Relaxed structures: Hg0.5625Cd0.4375S0.75Se0.25/CdS on InP(001)

Each layer is strained to the substrate's lattice, and an alloy is one quasirandom cell.

A superlattice of the two layers (Cd35Hg13S41Se7), relaxed in r2SCAN:
96
Lattice="8.3226 0 0 0 8.3226 0 0 0 35.637" pbc="T T T"
Hg 0.04 0.001 0.66
Cd 4.102 0.004 0.732
Cd 4.165 4.156 0.797
Cd 8.321 4.167 0.755
S 6.261 4.147 2.234
S 2.064 4.165 2.226
S 2.062 8.319 2.235
Se 6.247 0.008 2.251
Hg 2.041 2.08 3.72
Hg 2.03 6.242 3.724
Cd 6.304 2.141 3.78
Hg 6.287 6.179 3.79
S 0.012 2.085 5.281
Se 4.165 2.109 5.302
S 0.016 6.23 5.316
Se 4.14 6.229 5.333
Hg 8.321 0.007 6.776
Hg 0.002 4.145 6.796
Hg 4.166 0.017 6.926
Cd 4.155 4.159 6.941
S 2.039 0.029 8.344
S 6.286 0.028 8.35
S 2.052 4.125 8.333
S 6.266 4.128 8.334
Cd 2.077 2.084 9.84
Hg 2.033 6.233 9.764
Hg 6.294 6.237 9.782
Cd 6.243 2.082 9.851
S 0.005 2.12 11.295
S 4.154 2.098 11.309
S 0.009 6.212 11.324
Se 4.155 6.225 11.35
Hg 0.037 0.01 12.728
Cd 4.101 0.072 12.829
Cd 8.322 4.157 12.811
Cd 4.166 4.089 12.896
S 2.051 0.016 14.315
Se 6.255 0.024 14.334
S 2.052 4.145 14.303
S 6.275 4.13 14.313
Hg 2.005 2.083 15.823
Hg 2.014 6.24 15.777
Hg 6.307 6.176 15.848
Cd 6.332 2.144 15.882
S 0.008 2.092 17.418
Se 4.165 2.09 17.369
S 0.021 6.231 17.391
Se 4.14 6.231 17.37
Cd 0.015 4.17 18.877
Cd 0.003 8.314 18.852
Cd 4.161 0.001 18.954
Cd 4.15 4.159 18.978
S 2.054 4.162 20.393
S 6.271 4.164 20.368
S 2.054 8.321 20.364
S 6.272 8.321 20.36
Cd 2.067 2.072 21.83
Cd 6.256 2.079 21.818
Cd 6.255 6.245 21.824
Cd 2.07 6.25 21.832
S 4.165 2.079 23.263
S 8.32 2.079 23.293
S 4.165 6.244 23.268
S 8.321 6.244 23.295
Cd -0.001 0.001 24.745
Cd 4.163 0.002 24.725
Cd 0 4.161 24.743
Cd 4.162 4.16 24.722
S 2.086 0.001 26.187
S 6.237 0.001 26.188
S 2.087 4.161 26.188
S 6.237 4.161 26.188
Cd 2.08 2.08 27.643
Cd 6.243 2.08 27.642
Cd 2.081 6.243 27.64
Cd 6.242 6.243 27.639
S 4.162 2.076 29.094
S 8.321 2.077 29.1
S 4.162 6.247 29.092
S 8.321 6.246 29.095
Cd 4.167 4.162 30.536
Cd 8.316 4.163 30.547
Cd 4.162 0 30.552
Cd 8.321 8.321 30.561
S 2.086 4.165 31.981
S 6.235 4.165 32.004
S 2.084 8.32 32.012
S 6.237 8.321 32.017
Cd 2.095 2.094 33.441
Cd 6.226 2.085 33.461
Cd 2.104 6.228 33.455
Cd 6.216 6.239 33.473
S 0.008 2.123 34.883
S 4.151 2.098 34.932
S 0.007 6.204 34.881
S 4.152 6.224 34.947
